Relaxed surfaces of Ru3Co5Sn11Te13 (P-1)

Miller indices refer to the conventional cell with roughly a = 9.2 Å, b = 9.2 Å, c = 18.4 Å, alpha = 90.4°, beta = 90.4°, gamma = 90.4°. A slab's termination, or an adsorbate's site, needn't be the most stable one. Unless it was free, the lattice is the bulk crystal's, which may come from another functional.

A (001) slab (10 Co, 6 Ru, 22 Sn and 26 Te atoms), relaxed in r2SCAN with the first 32 atoms held:
64
Lattice="9.2517 0 0 0.0782 9.2516 0 0 0 31.4933" pbc="T T F"
Te 1.524 3.092 5.929
Te 7.652 6.201 5.922
Sn 7.771 3.192 6.139
Sn 1.192 5.974 6.26
Te 6.02 0.114 7.297
Te 4.66 6.026 7.566
Sn 3.082 0.162 7.705
Sn 4.608 3.245 8.036
Co 2.255 2.449 8.302
Ru 2.337 7.024 8.285
Co 6.891 7.065 8.269
Co 6.911 2.365 8.367
Sn 9.182 7.856 8.926
Sn 7.57 4.745 9.037
Te 9.197 1.527 9.113
Te 1.43 4.699 9.206
Te 5.997 1.543 10.635
Sn 3.036 1.723 10.636
Sn 6.183 7.677 10.617
Te 3.233 7.884 10.637
Te 7.743 4.736 11.977
Sn 1.592 4.672 12.08
Te 9.192 7.932 12.063
Sn 0.017 1.598 12.2
Co 2.285 2.391 12.996
Ru 6.899 2.439 12.953
Ru 2.249 7.048 12.973
Co 7 6.973 12.979
Sn 4.665 6.237 13.609
Sn 6.187 0.03 13.714
Te 3.105 0.13 13.831
Te 4.541 3.315 13.756
Te 1.44 3.105 15.244
Te 1.445 6.32 15.223
Te 7.747 6.293 15.231
Te 7.736 3.072 15.258
Te 6.013 0.039 16.651
Sn 2.907 0.133 16.732
Te 4.65 6.091 16.701
Sn 4.527 3.184 16.853
Co 2.193 2.435 17.496
Ru 6.936 2.38 17.54
Ru 2.291 6.974 17.514
Co 6.918 7.016 17.466
Sn 9.181 7.821 18.253
Te 9.247 1.482 18.461
Sn 7.618 4.744 18.452
Te 1.457 4.674 18.562
Sn 6.138 7.713 19.747
Sn 3.015 1.744 19.82
Te 3.18 7.913 19.762
Te 5.97 1.578 19.883
Te 7.776 4.713 21.442
Te 9.205 7.912 21.393
Sn 1.614 4.691 21.531
Sn 9.249 1.604 21.59
Co 2.328 7.141 21.938
Co 6.889 6.994 21.985
Co 2.362 2.297 22.111
Ru 6.792 2.376 22.153
Sn 4.582 6.192 22.389
Sn 6.121 9.233 22.731
Te 4.489 3.353 22.879
Te 3.032 0.038 23.01

A (001) slab with F added as an adsorbate (10 Co, 1 F, 6 Ru, 22 Sn and 26 Te atoms), relaxed in r2SCAN with the first 32 atoms held:
65
Lattice="9.2517 0 0 0.0782 9.2516 0 0 0 31.4933" pbc="T T F"
Te 3.02 0.039 5.986
Te 4.477 3.351 6.129
Sn 6.112 9.234 6.266
Sn 4.57 6.188 6.602
Co 2.348 2.299 6.898
Ru 6.783 2.375 6.862
Co 6.879 6.99 7.007
Co 2.315 7.136 7.055
Sn 9.238 1.607 7.436
Sn 1.599 4.69 7.511
Te 7.759 4.712 7.591
Te 9.194 7.911 7.599
Te 5.966 1.567 9.128
Sn 3.008 1.744 9.179
Sn 6.126 7.709 9.24
Te 3.169 7.908 9.223
Te 1.442 4.67 10.493
Te 9.245 1.474 10.58
Sn 7.593 4.733 10.597
Sn 9.168 7.808 10.716
Co 2.185 2.432 11.495
Ru 6.936 2.357 11.49
Ru 2.286 6.967 11.469
Co 6.9 7.014 11.512
Sn 4.52 3.168 12.126
Sn 2.92 0.124 12.231
Te 6.002 0.024 12.348
Te 4.644 6.09 12.272
Te 7.742 3.074 13.747
Te 1.445 3.111 13.756
Te 1.443 6.331 13.763
Te 7.74 6.294 13.754
Te 3.096 0.128 15.161
Te 4.541 3.319 15.235
Sn 6.176 0.02 15.284
Sn 4.658 6.234 15.391
Co 2.278 2.391 15.998
Ru 6.895 2.425 16.033
Ru 2.248 7.047 16.022
Co 6.987 6.974 16.021
Sn 9.258 1.581 16.769
Sn 1.599 4.676 16.894
Te 7.747 4.731 16.97
Te 9.189 7.929 16.954
Te 6.014 1.519 18.347
Sn 3.023 1.701 18.332
Sn 6.177 7.683 18.408
Te 3.222 7.858 18.389
Te 1.42 4.693 19.767
Sn 7.533 4.766 19.842
Te 9.197 1.483 19.852
Sn 9.171 7.811 20.098
Co 6.895 2.339 20.612
Co 2.231 2.427 20.684
Ru 2.314 6.989 20.711
Co 6.881 7.029 20.739
Sn 4.581 3.235 20.942
Sn 3.038 0.126 21.305
Te 4.642 5.992 21.477
Te 5.996 0.093 21.7
Sn 8.001 3.387 22.554
Sn 1.37 6.112 22.929
Te 1.557 3.115 23.068
Te 7.733 6.207 23.096
F 1.854 6.47 24.776

A (001) slab with F added as an adsorbate (10 Co, 1 F, 6 Ru, 22 Sn and 26 Te atoms), relaxed in r2SCAN with the first 32 atoms held:
65
Lattice="9.2517 0 0 0.0782 9.2516 0 0 0 31.4933" pbc="T T F"
Te 3.02 0.039 5.986
Te 4.477 3.351 6.129
Sn 6.112 9.234 6.266
Sn 4.57 6.188 6.602
Co 2.348 2.299 6.898
Ru 6.783 2.375 6.862
Co 6.879 6.99 7.007
Co 2.315 7.136 7.055
Sn 9.238 1.607 7.436
Sn 1.599 4.69 7.511
Te 7.759 4.712 7.591
Te 9.194 7.911 7.599
Te 5.966 1.567 9.128
Sn 3.008 1.744 9.179
Sn 6.126 7.709 9.24
Te 3.169 7.908 9.223
Te 1.442 4.67 10.493
Te 9.245 1.474 10.58
Sn 7.593 4.733 10.597
Sn 9.168 7.808 10.716
Co 2.185 2.432 11.495
Ru 6.936 2.357 11.49
Ru 2.286 6.967 11.469
Co 6.9 7.014 11.512
Sn 4.52 3.168 12.126
Sn 2.92 0.124 12.231
Te 6.002 0.024 12.348
Te 4.644 6.09 12.272
Te 7.742 3.074 13.747
Te 1.445 3.111 13.756
Te 1.443 6.331 13.763
Te 7.74 6.294 13.754
Te 3.092 0.126 15.173
Te 4.537 3.314 15.232
Sn 6.174 0.013 15.279
Sn 4.652 6.227 15.395
Co 2.275 2.39 16.012
Ru 6.89 2.416 16.019
Ru 2.24 7.041 16.031
Co 6.982 6.966 16.016
Sn 9.254 1.578 16.78
Sn 1.589 4.672 16.888
Te 7.747 4.723 16.967
Te 9.177 7.924 16.954
Te 5.984 1.509 18.319
Sn 3.016 1.724 18.369
Sn 6.158 7.674 18.395
Te 3.193 7.852 18.403
Te 1.418 4.666 19.799
Sn 7.507 4.728 19.835
Te 9.189 1.486 19.85
Sn 9.166 7.817 20.084
Co 6.886 2.32 20.517
Ru 2.318 6.99 20.739
Co 6.868 7.016 20.713
Co 2.213 2.417 20.769
Sn 4.611 3.193 21.21
Sn 3.061 0.133 21.312
Te 4.64 6.032 21.501
Te 6.012 0.086 21.668
Sn 7.589 3.288 22.659
Sn 1.168 5.918 22.752
Te 1.421 3.028 23.125
Te 7.616 6.169 23.086
F 5.531 3.185 23.336

A (001) slab (10 Co, 6 Ru, 22 Sn and 26 Te atoms), relaxed in r2SCAN with the first 32 atoms held:
64
Lattice="9.2517 0 0 0.0782 9.2516 0 0 0 31.4933" pbc="T T F"
Te 3.02 0.039 5.986
Te 4.477 3.351 6.129
Sn 6.112 9.234 6.266
Sn 4.57 6.188 6.602
Co 2.348 2.299 6.898
Ru 6.783 2.375 6.862
Co 6.879 6.99 7.007
Co 2.315 7.136 7.055
Sn 9.238 1.607 7.436
Sn 1.599 4.69 7.511
Te 7.759 4.712 7.591
Te 9.194 7.911 7.599
Te 5.966 1.567 9.128
Sn 3.008 1.744 9.179
Sn 6.126 7.709 9.24
Te 3.169 7.908 9.223
Te 1.442 4.67 10.493
Te 9.245 1.474 10.58
Sn 7.593 4.733 10.597
Sn 9.168 7.808 10.716
Co 2.185 2.432 11.495
Ru 6.936 2.357 11.49
Ru 2.286 6.967 11.469
Co 6.9 7.014 11.512
Sn 4.52 3.168 12.126
Sn 2.92 0.124 12.231
Te 6.002 0.024 12.348
Te 4.644 6.09 12.272
Te 7.742 3.074 13.747
Te 1.445 3.111 13.756
Te 1.443 6.331 13.763
Te 7.74 6.294 13.754
Te 3.095 0.124 15.161
Te 4.54 3.315 15.232
Sn 6.178 0.014 15.291
Sn 4.657 6.227 15.4
Co 2.274 2.387 15.992
Ru 6.895 2.422 16.022
Ru 2.242 7.042 16.024
Co 6.988 6.964 16.022
Sn 9.254 1.583 16.785
Sn 1.567 4.671 16.877
Te 7.739 4.722 17.015
Te 9.183 7.925 16.957
Te 6.01 1.504 18.333
Sn 3.037 1.7 18.317
Sn 6.183 7.664 18.408
Te 3.212 7.846 18.386
Te 1.426 4.68 19.771
Te 9.197 1.506 19.869
Sn 7.569 4.721 19.957
Sn 9.176 7.836 20.096
Co 6.907 2.339 20.608
Co 2.252 2.428 20.665
Ru 2.327 6.997 20.727
Co 6.886 7.038 20.743
Sn 4.603 3.224 20.928
Sn 3.077 0.144 21.279
Te 4.653 5.998 21.453
Te 6.013 0.094 21.695
Sn 1.181 5.929 22.738
Sn 7.766 3.149 22.844
Te 1.522 3.05 23.046
Te 7.644 6.159 23.085
